Relaxed structures: I4/mmm In(001) on P42/mnm SnO2(110)

2 cells of In(001) on 1 of SnO2(110), with [100] along [001]; the film is strained by +1.6% and −3.1% in the plane and +2.0% along its normal. The learned potential PET-MAD placed the film on the substrate, for up to three pairs of terminations. DFT then relaxed up to 6 Å on each side of the interface, with the rest of the substrate held and the rest of the film rigid, and the same atoms of each slab alone.

The slab of P42/mnm SnO2(110) alone (24 O and 12 Sn atoms), relaxed in r2SCAN+rVV10:
36
Lattice="3.2048 0 0 0 6.7203 0 0 0 33.6" pbc="T T F"
O 3.204 0 7.061
O 1.602 2.111 8.234
O 1.602 4.6 8.231
Sn 1.602 6.716 8.226
Sn 3.204 3.356 8.496
O 0.001 6.716 9.674
O 3.204 3.359 10.489
Sn 0 6.718 11.72
O 1.603 1.313 11.767
Sn 1.602 3.358 11.809
O 1.602 5.403 11.768
O 0 3.36 13.066
O 0 0 13.814
Sn 1.602 0 15.12
O 1.602 2.054 15.12
Sn 0 3.36 15.12
O 1.602 4.666 15.12
O 0 0 16.426
O 0 3.36 17.174
Sn 0 0 18.48
O 1.602 1.306 18.48
Sn 1.602 3.36 18.48
O 1.602 5.414 18.48
O 0 3.36 19.786
O 0 0 20.534
Sn 1.602 0 21.792
O 1.603 2.043 21.832
O 1.603 4.678 21.831
Sn 0 3.361 21.884
O 0 -0.001 23.114
O 0.001 3.363 23.923
Sn 0 0.001 25.099
O 1.602 1.248 25.347
Sn 1.604 3.362 25.375
O 1.603 5.475 25.351
O 0.001 3.36 26.539

The strained slab of I4/mmm In(001) alone (10 In atoms), relaxed in r2SCAN+rVV10:
10
Lattice="3.2048 0 0 0 6.7203 0 0 0 23.04" pbc="T T F"
In 0.025 1.605 6.533
In 0.025 4.965 6.533
In 1.628 3.285 8.974
In 1.628 6.645 8.974
In 0.027 1.606 11.52
In 0.027 4.966 11.52
In 1.629 3.277 13.889
In 1.629 6.637 13.889
In 0.027 1.601 16.274
In 0.027 4.961 16.274
